Relaxed structures from a DFT study of these cases:
- solid SiCl4; molecular crystal, 4 formula units per primitive cell, hypothetical packing copied from the Ge analogue
- gaseous SiCl4; 4 formula units per primitive cell, hypothetical packing copied from the Ge analogue

They can include metastable forms, forms that only their symmetry keeps from distorting, and reference structures, such as a clean host or a free molecule. Many lattices were held, and may come from another functional.

The crystal (SiCl4), relaxed in rev-vdW-DF2 with the lattice free:
{"group": "P2_1/c", "cell": {"a": 9.488, "b": 6.314, "c": 9.553, "beta": 102.35}, "sites": [["Cl", "4e", 0.0746, 0.5718, 0.6937], ["Cl", "4e", 0.1968, 0.0765, 0.5315], ["Cl", "4e", 0.3067, 0.6213, 0.4154], ["Cl", "4e", 0.4159, 0.078, 0.3027], ["Si", "4e", 0.2483, 0.5744, 0.861]]}
